Relaxed surfaces of Cu2PtCo3 (P-3m1)

Miller indices refer to the conventional cell with roughly a = 5.1 Å, c = 12.5 Å. A slab's termination, or an adsorbate's site, needn't be the most stable one. Unless it was free, the lattice is the bulk crystal's, which may come from another functional.

A (0001) slab with C added as an adsorbate (CCo12Cu8Pt4, net moment 23.6 μB), relaxed in r2SCAN with the first 16 atoms held:
25
Lattice="5.1502 0 0 -2.5751 4.4602 0 0 0 24.6632" pbc="T T F"
Cu 1.254 0.724 5.883
Cu 3.896 0.724 5.883
Cu 2.575 3.013 5.883
Cu 0 2.973 5.974
Co 0 1.436 8.018
Pt 2.575 1.487 7.955
Co -1.331 3.742 8.018
Co 1.331 3.742 8.018
Co 1.213 0.701 10.01
Co 3.937 0.701 10.01
Co 2.575 3.059 10.01
Pt 0 2.973 10.094
Pt 2.575 1.487 12.069
Co 0 1.401 12.153
Co -1.362 3.76 12.153
Co 1.362 3.76 12.153
Co 1.238 0.715 14.146
Co 3.912 0.715 14.146
Co 2.575 3.031 14.146
Pt 0 2.973 14.211
Cu 2.575 1.487 16.205
Cu 0 1.519 16.323
Cu -1.259 3.701 16.323
Cu 1.259 3.7 16.323
C 0 0 17.312

A (0001) slab with CH3 added as an adsorbate (CCo12Cu8H3Pt4, net moment 23.4 μB), relaxed in r2SCAN with the first 16 atoms held:
28
Lattice="5.1502 0 0 -2.5751 4.4602 0 0 0 24.6632" pbc="T T F"
Cu 1.254 0.724 5.883
Cu 3.896 0.724 5.883
Cu 2.575 3.013 5.883
Cu 0 2.973 5.974
Co 0 1.436 8.018
Pt 2.575 1.487 7.955
Co -1.331 3.742 8.018
Co 1.331 3.742 8.018
Co 1.213 0.701 10.01
Co 3.937 0.701 10.01
Co 2.575 3.059 10.01
Pt 0 2.973 10.094
Pt 2.575 1.487 12.069
Co 0 1.401 12.153
Co -1.362 3.76 12.153
Co 1.362 3.76 12.153
Co 1.24 0.716 14.111
Co 3.91 0.716 14.111
Co 2.575 3.028 14.111
Pt 0 2.973 14.362
Cu 2.575 1.487 16.071
Cu 0 1.429 16.359
Cu -1.337 3.745 16.359
Cu 1.337 3.746 16.359
C 0 0 18.023
H 0.001 1.013 18.455
H -1.698 3.953 18.455
H 1.697 3.954 18.455

A (0001) slab with CH3 added as an adsorbate (CCo12Cu8H3Pt4, net moment 23.5 μB), relaxed in r2SCAN with the first 16 atoms held:
28
Lattice="5.1502 0 0 -2.5751 4.4602 0 0 0 24.6632" pbc="T T F"
Cu 1.254 0.724 5.883
Cu 3.896 0.724 5.883
Cu 2.575 3.013 5.883
Cu 0 2.973 5.974
Co 0 1.436 8.018
Pt 2.575 1.487 7.955
Co -1.331 3.742 8.018
Co 1.331 3.742 8.018
Co 1.213 0.701 10.01
Co 3.937 0.701 10.01
Co 2.575 3.059 10.01
Pt 0 2.973 10.094
Pt 2.575 1.487 12.069
Co 0 1.401 12.153
Co -1.362 3.76 12.153
Co 1.362 3.76 12.153
Co 1.22 0.702 14.108
Co 3.905 0.723 14.164
Pt -0.009 2.967 14.23
Co 2.58 3.018 14.165
Cu 2.578 1.484 16.204
Cu 1.364 3.758 16.217
Cu 0.066 1.465 16.322
Cu -1.27 3.778 16.323
C 1.327 0.759 17.981
H 0.466 1.279 18.429
H 2.219 1.275 18.358
H -1.236 4.22 18.44

A (0001) slab with CH3 added as an adsorbate (CCo12Cu8H3Pt4, net moment 23.7 μB), relaxed in r2SCAN with the first 16 atoms held:
28
Lattice="5.1502 0 0 -2.5751 4.4602 0 0 0 24.6632" pbc="T T F"
Cu 1.254 0.724 5.883
Cu 3.896 0.724 5.883
Cu 2.575 3.013 5.883
Cu 0 2.973 5.974
Co 0 1.436 8.018
Pt 2.575 1.487 7.955
Co -1.331 3.742 8.018
Co 1.331 3.742 8.018
Co 1.213 0.701 10.01
Co 3.937 0.701 10.01
Co 2.575 3.059 10.01
Pt 0 2.973 10.094
Pt 2.575 1.487 12.069
Co 0 1.401 12.153
Co -1.362 3.76 12.153
Co 1.362 3.76 12.153
Co 1.224 0.708 14.184
Co 3.926 0.708 14.184
Pt 0 2.975 14.164
Co 2.575 3.048 14.183
Cu 2.575 1.49 16.119
Cu 0 1.497 16.327
Cu -1.282 3.717 16.326
Cu 1.282 3.717 16.326
C 0 2.977 18.002
H 0 1.966 18.437
H -0.877 3.484 18.433
H 0.877 3.484 18.433
